Relaxed crystal structures

BaMg10Ag2 (Fmmm), relaxed in r2SCAN:
{"group": "Fmmm", "cell": {"a": 5.765, "b": 14.499, "c": 14.811}, "sites": [["Ba", "4a", 0, 0, 0], ["Mg", "8e", 0.25, 0.25, 0], ["Mg", "16m", 0, 0.107, 0.3821], ["Mg", "16m", 0, 0.171, 0.1815], ["Ag", "8d", 0.25, 0, 0.25]]}

Li2BaMg10 (Fmmm), relaxed in r2SCAN:
{"group": "Fmmm", "cell": {"a": 5.762, "b": 15.091, "c": 14.948}, "sites": [["Li", "8e", 0.25, 0.25, 0], ["Ba", "4a", 0, 0, 0], ["Mg", "8d", 0.25, 0, 0.25], ["Mg", "16m", 0, 0.115, 0.3909], ["Mg", "16m", 0, 0.1792, 0.1785]]}

LaAg10Al2 (Fmmm), relaxed in r2SCAN:
{"group": "Fmmm", "cell": {"a": 5.406, "b": 13.357, "c": 13.434}, "sites": [["La", "4a", 0, 0, 0], ["Ag", "8e", 0.25, 0.25, 0], ["Ag", "16m", 0, 0.1071, 0.3876], ["Ag", "16m", 0, 0.1714, 0.1781], ["Al", "8d", 0.25, 0, 0.25]]}

CaAg10Zn2 (Fmmm), relaxed in r2SCAN:
{"group": "Fmmm", "cell": {"a": 5.332, "b": 13.354, "c": 13.307}, "sites": [["Ca", "4a", 0, 0, 0], ["Ag", "8e", 0.25, 0.25, 0], ["Ag", "16m", 0, 0.1059, 0.3878], ["Ag", "16m", 0, 0.1724, 0.1784], ["Zn", "8d", 0.25, 0, 0.25]]}

Li10BaMg2 (Fmmm), relaxed in r2SCAN:
{"group": "Fmmm", "cell": {"a": 5.956, "b": 14.832, "c": 14.923}, "sites": [["Li", "8e", 0.25, 0.25, 0], ["Li", "16m", 0, 0.1169, 0.3835], ["Li", "16m", 0, 0.179, 0.1827], ["Ba", "4a", 0, 0, 0], ["Mg", "8d", 0.25, 0, 0.25]]}

CaCu10Zn2 (Fmmm), relaxed in r2SCAN:
{"group": "Fmmm", "cell": {"a": 4.838, "b": 11.883, "c": 12.046}, "sites": [["Ca", "4a", 0, 0, 0], ["Cu", "8e", 0.25, 0.25, 0], ["Cu", "16m", 0, 0.1144, 0.3874], ["Cu", "16m", 0, 0.1807, 0.1762], ["Zn", "8d", 0.25, 0, 0.25]]}
